Relaxed structures: P6/mmm YB2(10-11) on R-3m B13C2(0001)

5 cells of YB2(10-11) on 3 of B13C2(0001), with [1-543] along [1-100]; the film is strained by +2.8% and +1.8% in the plane and −0.7% along its normal. The learned potential PET-MAD placed the film on the substrate, for up to three pairs of terminations. DFT then relaxed up to 6 Å on each side of the interface, with the rest of the substrate held and the rest of the film rigid, and the same atoms of each slab alone.

The interface (177 B, 18 C and 30 Y atoms), relaxed in r2SCAN+rVV10:
225
Lattice="0 9.7759 0 -8.4662 -4.8879 0 0 0 38.4" pbc="T T F"
C -5.641 -0.007 7.253
C -8.463 4.881 7.253
C -2.819 4.881 7.253
B -8.464 -3.412 7.572
B -4.356 -0.751 7.565
B -6.923 -0.748 7.574
B -5.642 1.476 7.572
B -7.178 4.137 7.565
B -4.101 4.139 7.574
B -1.534 4.137 7.565
B -2.82 6.364 7.572
B -1.279 9.027 7.574
B -7.027 -2.465 8.034
B -8.464 0.022 8.029
B -2.82 0.022 8.029
C -8.462 1.62 8.046
C -2.818 1.62 8.046
B -7.076 2.425 8.027
B -4.205 2.423 8.034
B -1.432 2.425 8.027
B -5.642 4.91 8.029
C -5.64 6.508 8.046
B -4.254 7.313 8.027
B -1.383 7.31 8.034
B -7.586 -1.128 9.084
B -3.703 -1.128 9.083
B -5.645 2.237 9.085
B -0.001 2.237 9.085
B -6.525 3.76 9.083
B -4.764 3.76 9.084
B -0.881 3.76 9.083
B -2.823 7.125 9.085
B -1.942 8.648 9.084
B -5.652 -3.246 9.516
B -2.83 1.642 9.516
B -0.008 6.53 9.516
B -6.528 -0.51 10.314
B -4.755 -0.51 10.313
B -0.884 -0.51 10.314
B -5.643 1.02 10.316
B 0.001 1.02 10.316
B -7.577 4.378 10.313
B -3.706 4.378 10.314
B -1.933 4.378 10.313
B -2.821 5.908 10.316
C -5.645 -3.258 10.983
C -2.823 1.63 10.983
C -0.001 6.518 10.983
B -7.012 -4.048 11.358
B -5.644 -1.679 11.358
B -7.098 0.84 11.358
B -4.19 0.84 11.358
B -1.454 0.84 11.358
B -2.822 3.209 11.358
B -4.276 5.728 11.358
B -1.368 5.728 11.358
B 0 8.097 11.358
B -7.098 -0.84 11.958
B -4.19 -0.84 11.958
B -1.454 -0.84 11.958
B -5.644 1.679 11.958
B 0 1.679 11.958
B -7.012 4.048 11.958
B -4.276 4.048 11.958
B -1.368 4.048 11.958
B -2.822 6.567 11.958
C -2.822 -1.629 12.234
C -5.644 3.259 12.234
C 0 3.259 12.234
B -7.573 -4.372 13.027
B -5.644 -1.031 13.027
B -6.537 0.516 13.027
B -4.751 0.515 13.027
B -0.893 0.515 13.027
B -2.822 3.857 13.027
B -3.715 5.403 13.027
B -1.929 5.403 13.027
B 0 8.745 13.027
B -2.822 -1.629 13.671
B -5.644 3.259 13.671
B 0 3.259 13.671
B -6.54 -3.77 14.319
B -5.655 -2.196 14.348
B -3.721 1.104 14.276
B -1.901 1.093 14.315
B -8.462 2.697 14.334
B -2.845 2.673 14.3
B -0.897 5.997 14.322
B -7.545 1.103 14.355
B -4.726 5.976 14.352
C -2.841 -1.629 15.11
C -5.674 3.247 15.109
C -0.022 3.267 15.126
B -7.092 -2.4 15.416
B -4.208 -2.425 15.413
B -8.459 -0.032 15.402
B -2.802 -0.043 15.35
B -7.029 2.455 15.404
B -4.307 2.457 15.361
B -1.399 2.452 15.364
B -5.648 4.824 15.399
B -1.44 7.425 15.382
B -4.313 0.777 15.909
B -7.097 -4.093 15.974
B -5.646 -1.566 16.043
B -1.333 0.787 16.009
B -2.884 3.298 15.952
B -8.441 3.389 16.006
B -4.187 5.638 16.046
B -1.472 5.747 15.964
B -7.024 0.752 16.092
C -2.842 4.868 16.389
C -8.444 -4.84 16.451
C -5.64 -0.021 16.452
B -2.828 0.566 16.99
B -3.782 2.121 17.027
B -2.015 2.157 17.006
B -0.901 7.247 17.047
B -6.551 -2.735 17.094
B -7.6 2.179 17.071
B -5.657 5.41 17.079
B -0.119 5.583 17.146
B -4.781 6.976 17.066
B -1.724 4.669 17.34
B -4.741 0.316 17.672
B -7.73 -4.397 17.783
B -3.454 7.292 18.036
B -6.422 2.661 18.14
B -1.157 3.081 18.09
B -3.21 -0.589 18.243
B -2.009 7.96 18.219
B -7.631 -2.729 18.474
B -4.76 1.955 18.452
B -6.198 4.472 18.487
B -0.746 4.722 18.653
B -4.339 0.219 19.35
B -0.237 3.253 19.327
Y -3.45 4.222 19.272
Y -6.862 0.298 19.365
B -2.528 6.797 19.44
B -7.422 -4.246 19.485
Y -1.711 1.098 19.497
Y -5.258 -2.728 19.649
B -5.775 2.93 19.572
Y -8.446 3.16 19.556
B -2.584 -1.297 19.957
B -1.226 5.714 20.077
B -7.652 -2.409 20.243
B -4.339 1.792 20.171
B -6.004 4.593 20.246
B -1.726 -0.705 21.509
B -3.38 2.279 21.536
B -0.105 6.12 21.482
B -6.752 -1.737 21.59
B -5.054 5.165 21.588
Y -1.057 3.574 21.837
Y -4.461 -0.303 21.872
Y -2.789 6.513 21.933
Y -7.841 -4.314 21.983
Y -6.176 2.577 22.008
B -5.42 -2.843 22.343
B -7.173 0.035 22.25
B -2.061 1.057 22.264
B -3.724 3.991 22.305
B -0.409 7.865 22.274
B -4.471 -2.284 23.814
B -6.164 0.623 23.793
B -1.087 1.619 23.788
B -7.867 3.562 23.81
B -2.763 4.543 23.801
Y -7.182 -1.915 24.19
Y -2.103 -0.938 24.19
Y -3.796 1.995 24.19
Y -5.489 4.928 24.19
Y -0.409 5.905 24.19
B -8.2 -4.459 24.578
B -4.814 -0.548 24.578
B -6.507 2.384 24.578
B -1.427 3.362 24.578
B -3.121 6.295 24.578
B -7.21 -3.887 26.081
B -3.824 0.024 26.081
B -5.517 2.956 26.081
B -0.437 3.934 26.081
B -2.13 6.867 26.081
Y -4.839 -2.518 26.469
Y -6.532 0.415 26.469
Y -1.453 1.393 26.469
Y -8.226 3.348 26.469
Y -3.146 4.325 26.469
B -7.54 -2.122 26.849
B -2.46 -1.144 26.849
B -4.154 1.788 26.849
B -5.847 4.721 26.849
B -0.767 5.699 26.849
B -6.562 -1.556 28.398
B -1.482 -0.578 28.398
B -8.255 1.377 28.398
B -3.176 2.355 28.398
B -4.869 5.288 28.398
Y -7.56 -4.089 28.696
Y -4.174 -0.178 28.696
Y -5.867 2.754 28.696
Y -0.788 3.732 28.696
Y -2.481 6.665 28.696
B -5.229 -2.743 29.138
B -6.922 0.19 29.138
B -1.842 1.167 29.138
B -3.536 4.1 29.138
B -0.149 8.01 29.138
B -4.145 -2.117 30.666
B -5.838 0.815 30.666
B -0.759 1.793 30.666
B -7.532 3.748 30.666
B -2.452 4.726 30.666
B -7.894 -4.284 31.132
Y -6.849 -1.723 31.134
Y -1.77 -0.745 31.134
B -4.507 -0.373 31.132
Y -3.463 2.187 31.134
B -6.2 2.559 31.132
B -1.121 3.537 31.132
Y -5.156 5.12 31.134
Y -0.076 6.098 31.134
B -2.814 6.47 31.132

The strained slab of P6/mmm YB2(10-11) alone (60 B and 30 Y atoms), relaxed in r2SCAN+rVV10:
90
Lattice="0 9.7759 0 -8.4662 -4.8879 0 0 0 25.6" pbc="T T F"
B -7.459 -3.976 7.031
Y -5.136 -2.633 7.036
B -4.072 -0.066 7.031
Y -6.83 0.3 7.036
Y -1.75 1.278 7.036
B -5.765 2.867 7.031
B -0.686 3.844 7.031
Y -3.443 4.21 7.036
B -2.379 6.777 7.031
Y -0.057 8.121 7.036
B -7.839 -2.242 7.507
B -2.76 -1.264 7.507
B -4.453 1.669 7.507
B -6.146 4.601 7.507
B -1.066 5.579 7.507
B -6.785 -1.628 9.003
B -1.705 -0.651 9.003
B -3.398 2.282 9.003
B -5.091 5.215 9.003
B -0.012 6.192 9.003
Y -7.864 -4.208 9.435
Y -4.478 -0.298 9.435
Y -6.171 2.635 9.435
Y -1.091 3.612 9.435
Y -2.785 6.545 9.435
B -5.459 -2.823 9.758
B -7.152 0.11 9.758
B -2.072 1.087 9.758
B -3.766 4.02 9.758
B -0.379 7.931 9.758
B -4.488 -2.26 11.284
B -6.181 0.673 11.284
B -1.102 1.65 11.284
B -7.875 3.606 11.284
B -2.795 4.583 11.284
Y -7.197 -1.871 11.661
Y -2.117 -0.894 11.661
Y -3.81 2.039 11.661
Y -5.503 4.972 11.661
Y -0.424 5.949 11.661
B -8.215 -4.415 12.049
B -4.828 -0.504 12.049
B -6.522 2.429 12.049
B -1.442 3.406 12.049
B -3.135 6.339 12.049
B -7.224 -3.842 13.552
B -3.838 0.068 13.552
B -5.531 3.001 13.552
B -0.452 3.978 13.552
B -2.145 6.911 13.552
Y -4.854 -2.474 13.94
Y -6.547 0.459 13.94
Y -1.467 1.437 13.94
Y -8.24 3.392 13.94
Y -3.16 4.369 13.94
B -7.554 -2.078 14.319
B -2.475 -1.1 14.319
B -4.168 1.833 14.319
B -5.861 4.765 14.319
B -0.781 5.743 14.319
B -6.577 -1.512 15.869
B -1.497 -0.534 15.869
B -8.27 1.421 15.869
B -3.19 2.399 15.869
B -4.883 5.332 15.869
Y -7.575 -4.045 16.167
Y -4.188 -0.134 16.167
Y -5.882 2.798 16.167
Y -0.802 3.776 16.167
Y -2.495 6.709 16.167
B -5.243 -2.699 16.608
B -6.937 0.234 16.608
B -1.857 1.211 16.608
B -3.55 4.144 16.608
B -0.164 8.054 16.608
B -4.16 -2.073 18.137
B -5.853 0.859 18.137
B -0.773 1.837 18.137
B -7.546 3.792 18.137
B -2.466 4.77 18.137
B -7.908 -4.24 18.603
Y -6.864 -1.679 18.605
Y -1.784 -0.701 18.605
B -4.521 -0.329 18.603
Y -3.477 2.232 18.605
B -6.215 2.604 18.603
B -1.135 3.581 18.603
Y -5.17 5.164 18.605
Y -0.091 6.142 18.605
B -2.828 6.514 18.603

The interface (177 B, 18 C and 30 Y atoms), relaxed in r2SCAN+rVV10:
225
Lattice="0 9.7759 0 -8.4662 -4.8879 0 0 0 38.4" pbc="T T F"
B -7.65 -2.092 7.225
B -3.637 -2.091 7.225
B -8.465 -0.681 7.237
B -2.821 -0.681 7.237
B -6.459 2.797 7.225
B -4.828 2.796 7.225
B -0.815 2.797 7.225
B -5.643 4.207 7.237
B -2.006 7.684 7.225
C -5.645 0.007 8.024
C -0.001 0.007 8.024
C -2.823 4.895 8.024
B -8.465 -3.346 8.131
B -6.974 -0.763 8.135
B -4.313 -0.762 8.138
B -1.33 -0.763 8.135
B -5.643 1.542 8.131
B -7.135 4.126 8.138
B -4.152 4.125 8.135
B -1.491 4.126 8.138
B -2.821 6.43 8.131
B -6.988 -2.478 8.763
B -4.3 -2.475 8.764
B -2.823 0.084 8.776
B -7.122 2.413 8.764
B -4.166 2.41 8.763
B -1.478 2.413 8.764
B -5.645 4.972 8.776
B -0.001 4.972 8.776
B -1.344 7.298 8.763
C -5.643 -3.249 9.09
C -2.821 1.639 9.09
C 0.001 6.527 9.09
B -7.549 -1.097 9.824
B -3.74 -1.096 9.823
B -1.905 -1.097 9.824
B -5.644 2.2 9.821
B 0 2.2 9.821
B -6.562 3.792 9.823
B -4.727 3.79 9.824
B -0.918 3.792 9.823
B -2.822 7.088 9.821
B -5.644 -3.234 10.533
B -2.822 1.653 10.533
B 0 6.541 10.533
B -6.555 -0.526 11.143
B -4.732 -0.525 11.141
B -0.911 -0.526 11.143
B -5.644 1.054 11.142
B 0 1.054 11.142
B -7.554 4.363 11.141
B -3.733 4.362 11.143
B -1.91 4.363 11.141
B -2.822 5.942 11.142
C -5.644 -3.259 11.948
C -2.822 1.629 11.948
C 0 6.517 11.948
B -7.012 -4.048 12.225
B -5.644 -1.679 12.225
B -7.098 0.84 12.225
B -4.19 0.84 12.225
B -1.454 0.84 12.225
B -2.822 3.209 12.225
B -4.276 5.728 12.225
B -1.368 5.728 12.225
B 0 8.097 12.225
B -7.098 -0.84 12.825
B -4.19 -0.84 12.825
B -1.454 -0.84 12.825
B -5.644 1.679 12.825
B 0 1.679 12.825
B -7.012 4.048 12.825
B -4.276 4.048 12.825
B -1.368 4.048 12.825
B -2.822 6.567 12.825
C -2.822 -1.629 13.101
C -5.644 3.259 13.101
C 0 3.259 13.101
B -5.633 -1.046 13.892
B -6.545 0.533 13.892
B -4.73 0.528 13.905
B -0.909 0.527 13.905
B -2.82 3.838 13.906
B -7.561 5.406 13.901
B -3.729 5.404 13.894
B -1.921 5.414 13.901
B -0.007 8.733 13.895
B -0.028 3.242 14.513
B -5.634 3.273 14.524
B -2.803 8.15 14.524
B -6.586 -3.799 15.221
B -5.633 -2.224 15.17
B -7.564 1.121 15.172
B -3.744 1.097 15.229
B -1.901 1.103 15.216
B -2.818 2.69 15.215
B -4.736 5.974 15.179
B -0.939 5.972 15.223
B -0.015 7.576 15.181
C -5.637 3.275 15.986
C -0.009 3.254 15.957
C -2.804 8.145 15.985
B -7.111 -2.42 16.208
B -0.007 4.828 16.209
B -2.8 -0.048 16.291
B -6.99 2.491 16.286
B -4.264 2.487 16.291
B -1.353 2.478 16.301
B -5.667 4.846 16.288
B -1.457 7.335 16.29
B -4.16 7.364 16.285
B -5.637 -1.527 16.821
B -6.965 0.768 16.824
B -4.185 5.672 16.822
B -0.002 8.203 16.826
B -1.353 0.796 16.883
B -2.811 3.319 16.885
B -7.148 -4.087 16.951
C -5.635 0.005 17.046
B -4.286 0.784 16.955
B -1.47 5.63 16.951
C -0.034 -0.018 17.332
C -2.856 4.869 17.331
B -6.567 -2.593 17.825
B -8.355 0.497 17.825
B -4.815 -2.725 17.901
B -2.771 0.556 17.929
B -7.59 2.076 17.904
B -3.727 2.21 17.929
B -5.671 5.6 17.916
B -0.809 6.952 17.917
B -1.984 2.115 18.005
B -3.734 4.793 18.621
B -0.545 9.05 18.625
B -6.669 -1.533 19.205
B -7.488 -0.12 19.204
B -2.085 0.151 19.536
B -3.74 3.01 19.536
B -5.017 5.934 19.475
B -0.202 7.352 19.479
Y -8.177 -3.417 19.579
Y -4.878 0.447 19.586
Y -6.276 3.576 19.624
Y -1.409 4.409 19.58
Y -2.869 7.446 19.618
B -2.187 1.999 20.102
B -5.455 -2.155 20.22
B -7.417 1.245 20.215
B -3.901 4.811 20.286
B -0.602 8.885 20.285
B -4.59 -1.46 21.598
B -6.38 1.648 21.596
B -1.23 2.553 21.596
B -8.033 4.582 21.628
B -2.872 5.426 21.625
Y -7.344 -0.978 21.867
Y -2.327 0.005 22.012
Y -3.984 2.875 22.01
Y -5.668 5.823 22
Y -0.62 6.852 22
B -5.001 0.375 22.347
B -8.372 -3.509 22.37
B -6.675 3.332 22.381
B -1.576 4.288 22.364
B -3.277 7.215 22.381
B -7.393 -2.943 23.856
B -4.022 0.941 23.87
B -5.697 3.899 23.872
B -0.603 4.848 23.858
B -2.296 7.785 23.87
Y -5.016 -1.593 24.249
Y -6.709 1.34 24.249
Y -1.63 2.317 24.249
Y -8.402 4.273 24.249
Y -3.323 5.25 24.249
B -7.727 -1.204 24.637
B -2.648 -0.226 24.637
B -4.341 2.707 24.637
B -6.034 5.639 24.637
B -0.955 6.617 24.637
B -6.737 -0.632 26.139
B -1.657 0.346 26.139
B -8.43 2.301 26.139
B -3.351 3.279 26.139
B -5.044 6.212 26.139
Y -7.753 -3.173 26.528
Y -4.366 0.737 26.528
Y -6.059 3.67 26.528
Y -0.98 4.648 26.528
Y -2.673 7.58 26.528
B -5.374 -1.8 26.907
B -7.067 1.133 26.907
B -1.987 2.111 26.907
B -3.68 5.043 26.907
B -0.294 8.954 26.907
B -4.396 -1.233 28.457
B -6.089 1.699 28.457
B -1.009 2.677 28.457
B -7.782 4.632 28.457
B -2.703 5.61 28.457
Y -7.087 -0.834 28.755
Y -2.008 0.144 28.755
Y -3.701 3.077 28.755
Y -5.394 6.009 28.755
Y -0.315 6.987 28.755
B -8.143 -3.398 29.196
B -4.756 0.512 29.196
B -6.449 3.445 29.196
B -1.37 4.422 29.196
B -3.063 7.355 29.196
B -7.059 -2.773 30.725
B -3.672 1.138 30.725
B -5.365 4.07 30.725
B -0.286 5.048 30.725
B -1.979 7.981 30.725
Y -4.683 -1.401 31.193
B -7.421 -1.029 31.191
B -2.341 -0.051 31.191
Y -6.376 1.532 31.193
Y -1.297 2.51 31.193
B -4.034 2.882 31.191
Y -8.07 4.465 31.193
Y -2.99 5.442 31.193
B -5.727 5.814 31.191
B -0.648 6.792 31.191

The interface (177 B, 18 C and 30 Y atoms), relaxed in r2SCAN+rVV10:
225
Lattice="0 9.7759 0 -8.4662 -4.8879 0 0 0 38.4" pbc="T T F"
B -4.648 -0.583 7.098
B -7.47 4.305 7.098
B -1.826 4.305 7.098
B -7.858 -1.979 7.622
B -3.878 -2.015 7.561
B -3.017 -0.52 7.556
B -6.7 2.873 7.561
B -5.036 2.909 7.622
B -1.056 2.873 7.561
B -5.839 4.368 7.556
B -0.195 4.368 7.556
B -2.214 7.797 7.622
C -5.665 0.011 8.081
C -0.021 0.011 8.081
C -2.843 4.899 8.081
B -7.072 -0.683 8.437
B -1.428 -0.683 8.437
B -5.765 1.576 8.434
B -0.121 1.576 8.434
B -4.25 4.205 8.437
B -2.943 6.464 8.434
B -4.373 -0.735 8.802
B -7.195 4.153 8.802
B -1.551 4.153 8.802
B -7.085 -2.428 9.066
B -4.263 2.46 9.066
B -1.441 7.348 9.066
B -4.346 -2.479 9.223
B -2.85 0.115 9.223
B -7.168 2.409 9.223
B -1.523 2.409 9.223
B -5.672 5.003 9.223
B -0.028 5.003 9.223
C -5.748 -3.198 9.465
C -2.926 1.69 9.465
C -0.104 6.577 9.465
B -7.565 -1.067 10.186
B -1.92 -1.067 10.186
B -5.679 2.196 10.186
B -0.035 2.196 10.186
B -4.742 3.821 10.186
B -2.857 7.084 10.186
B -3.717 -1.113 10.288
B -6.539 3.775 10.288
B -0.895 3.775 10.288
B -5.743 -3.188 10.909
B -2.921 1.7 10.909
B -0.099 6.588 10.909
B -6.537 -0.515 11.533
B -4.751 -0.515 11.533
B -0.893 -0.515 11.533
B -5.644 1.031 11.533
B 0 1.031 11.533
B -7.573 4.372 11.533
B -3.715 4.372 11.533
B -1.929 4.372 11.533
B -2.822 5.919 11.533
C -5.644 -3.259 12.325
C -2.822 1.629 12.325
C 0 6.517 12.325
B -7.012 -4.048 12.601
B -5.644 -1.679 12.601
B -7.098 0.84 12.601
B -4.19 0.84 12.601
B -1.454 0.84 12.601
B -2.822 3.209 12.601
B -4.276 5.728 12.601
B -1.368 5.728 12.601
B 0 8.097 12.601
B -7.098 -0.84 13.202
B -4.19 -0.84 13.202
B -1.454 -0.84 13.202
B -5.644 1.679 13.202
B 0 1.679 13.202
B -7.012 4.048 13.202
B -4.276 4.048 13.202
B -1.368 4.048 13.202
B -2.822 6.567 13.202
C -2.822 -1.629 13.478
C -5.644 3.259 13.478
C 0 3.259 13.478
B -2.826 3.838 14.243
B -3.741 5.417 14.242
B -7.578 -4.356 14.293
B -5.654 -1.043 14.293
B -6.556 0.529 14.28
B -4.743 0.506 14.292
B -0.912 0.518 14.289
B -1.918 5.412 14.289
B 0 8.728 14.28
B -8.403 -1.606 14.906
B -2.778 -1.585 14.906
B -5.671 3.245 14.876
B -2.832 2.651 15.474
B -4.763 5.999 15.478
B -6.601 -3.79 15.64
B -5.642 -2.192 15.621
B -7.514 1.1 15.606
B -3.765 1.07 15.639
B -1.899 1.1 15.617
B -8.452 2.721 15.603
B -0.893 6.005 15.623
C -5.656 3.254 16.305
C -8.419 -1.6 16.373
C -2.779 -1.599 16.371
B -6.994 2.484 16.63
B -4.306 2.483 16.57
B -1.352 2.523 16.598
B -5.646 4.808 16.57
B -4.14 7.349 16.604
B -7.077 -2.416 16.739
B -8.408 -0.033 16.69
B -2.812 -0.028 16.734
B -1.416 7.406 16.686
B -2.831 3.403 17.045
B -4.114 5.625 17.05
B -5.583 -1.595 17.326
B -6.95 0.77 17.304
B -1.349 0.858 17.319
B -8.458 3.382 17.296
C -2.782 4.913 17.313
B -1.431 5.696 17.315
B -7.122 -4.101 17.412
B -4.291 0.773 17.417
C -5.663 -0.091 17.881
C -0.087 0.036 17.864
B -3.689 2.325 18.143
B -5.475 5.416 18.143
B -7.521 2.186 18.22
B -2.054 2.385 18.174
B -4.612 6.809 18.178
B -6.358 -2.812 18.387
B -8.375 0.597 18.38
B -2.78 0.789 18.381
B -0.857 7.128 18.375
B -6.295 -0.812 19.486
B -1.059 -0.132 19.461
Y -3.558 -1.333 19.707
B -8.115 1.851 19.72
Y -0.125 2.51 19.716
B -3.004 2.77 19.668
B -4.763 5.82 19.671
Y -5.297 1.522 19.785
Y -6.996 4.465 19.788
Y -2.068 5.341 19.808
B -1.032 7.863 20.142
B -7.828 0.098 20.153
B -6.082 -2.762 20.269
B -2.631 1.046 20.28
B -4.28 4.074 20.405
B -7.098 -3.323 21.703
B -3.62 0.43 21.7
B -5.341 3.457 21.695
B -0.308 4.395 21.673
B -2.016 7.341 21.666
Y -6.028 -0.814 22.057
Y -0.908 0.101 22.052
Y -7.717 2.081 22.147
Y -2.588 3.022 22.116
Y -4.338 6.052 22.117
B -8.4 -2.227 22.457
B -3.32 -1.243 22.452
B -4.995 1.696 22.48
B -6.695 4.631 22.475
B -1.641 5.591 22.47
B -4.296 -1.8 23.967
B -5.974 1.117 23.97
B -0.899 2.092 23.966
B -7.678 4.074 23.974
B -2.598 5.039 23.973
Y -6.666 -3.175 24.35
Y -8.359 -0.242 24.35
Y -3.279 0.736 24.35
Y -4.972 3.668 24.35
Y -1.586 7.579 24.35
B -5.647 -0.632 24.738
B -0.567 0.346 24.738
B -7.34 2.301 24.738
B -2.261 3.278 24.738
B -3.954 6.211 24.738
B -6.638 -1.204 26.241
B -1.558 -0.226 26.241
B -8.331 1.729 26.241
B -3.251 2.707 26.241
B -4.944 5.64 26.241
Y -3.929 -1.595 26.629
Y -5.622 1.338 26.629
Y -0.542 2.316 26.629
Y -7.315 4.271 26.629
Y -2.236 5.248 26.629
B -6.308 -2.968 27.009
B -8.001 -0.036 27.009
B -2.921 0.942 27.009
B -4.615 3.875 27.009
B -1.228 7.785 27.009
B -7.287 -3.532 28.559
B -3.901 0.378 28.559
B -5.594 3.311 28.559
B -0.514 4.289 28.559
B -2.208 7.221 28.559
Y -6.287 -1.001 28.857
Y -1.208 -0.024 28.857
Y -7.981 1.932 28.857
Y -2.901 2.909 28.857
Y -4.594 5.842 28.857
B -3.539 -1.37 29.298
B -5.232 1.563 29.298
B -0.152 2.541 29.298
B -6.925 4.496 29.298
B -1.846 5.473 29.298
B -4.623 -1.996 30.827
B -6.316 0.937 30.827
B -1.236 1.915 30.827
B -8.009 3.87 30.827
B -2.929 4.848 30.827
Y -6.999 -3.367 31.294
B -5.952 -0.81 31.293
B -0.872 0.167 31.293
Y -3.612 0.544 31.294
B -7.645 2.123 31.293
B -2.566 3.1 31.293
Y -5.305 3.476 31.294
Y -0.226 4.454 31.294
B -4.259 6.033 31.293
Y -1.919 7.387 31.294
